Relaxed crystal structures

V5S4 (I4/m), relaxed in LDA:
{"group": "I4/m", "cell": {"a": 8.786, "c": 3.089}, "sites": [["V", "2a", 0, 0, 0], ["V", "8h", 0.299, 0.379, 0], ["S", "8h", 0.0622, 0.2727, 0]]}
